Tetragonal Sr4Sb2Se from first principles

This crystal was built from Sr4Sb2O (I4mm; itself a constructed crystal) by replacing O by Se.

Method
Structure relaxed by r2SCAN in the program VASP. Relaxed separately: the hybrid HSE06 (VASP), PBEsol (VASP) and the machine-learned potential SevenNet-l3i5.

Computing times, on virtual CPUs of a shared AMD EPYC server
Method | k-points | One run
r2SCAN (VASP) | 5×5×5 | not given
r2SCAN (GPAW) | 5×5×5 | 27 min on 8 CPUs
PBEsol (VASP) | 5×5×5 | not given
SCAN (VASP) | 5×5×5 | not given
HSEsol (VASP) | 3×3×3 | not given
HSE06 (VASP) | 3×3×3 | not given
SevenNet-l3i5 | n/a | under 1 s on 1 CPU
One run is the wall time to compute the 7-atom cell from scratch, at fixed geometry with those k-points, plus any analysis of its bands, orbitals and charges, which differs between methods. Semilocal runs correct the energies, forces and stresses of HSEsol (VASP) and HSE06 (VASP) for a coarse k-mesh, and a single run's time leaves them out.

A machine-learned potential finds that this structure, once disturbed, distorts and gains at least 76 meV per atom. Spin-orbit coupling is left out of the properties listed below, though the crystal holds Sb. The HSE06 k-mesh is coarse, which can put its gap about 0.05 eV off.

Structure
The crystal is tetragonal (I4/mmm). Its primitive cell in extended XYZ format, in Å:
7
Lattice="0 -5.6217 0 -5.6217 0 0 2.8109 -2.8109 -8.6794" pbc="T T T"
Se -2.811 -2.811 -5.821
Sr 0 -5.622 -0.28
Sr -2.811 -2.811 -2.682
Sr -2.811 -5.622 -5.821
Sr 0 -2.811 -5.821
Sb 0 -5.622 -8.106
Sb 0 -5.622 -3.536

Properties
Property | r2SCAN | HSE06 | PBEsol | SevenNet-l3i5
Band gap (eV) | 1.11 | 1.17 | 0.58 | n/a
Formation energy (eV/atom) | −1.387 | −1.301 | −1.150 | −1.184
Volume per atom (Å³) | 39.19 | 39.02 | 37.88 | 38.78
Harmonic-mean electron mass (m_e) | n/a | 0.136 | 0.101 | n/a
Harmonic-mean hole mass (m_e) | 0.35 | 0.31 | 0.23 | n/a
Highest TO phonon at Γ (cm⁻¹) | n/a | n/a | 271 | 236

In r2SCAN the gap is direct; the valence edge is mainly Sb p; the conduction edge is mainly Sb s and Sr s.

Stability
At 0 K, r2SCAN finds a vibration that is very soft or unstable.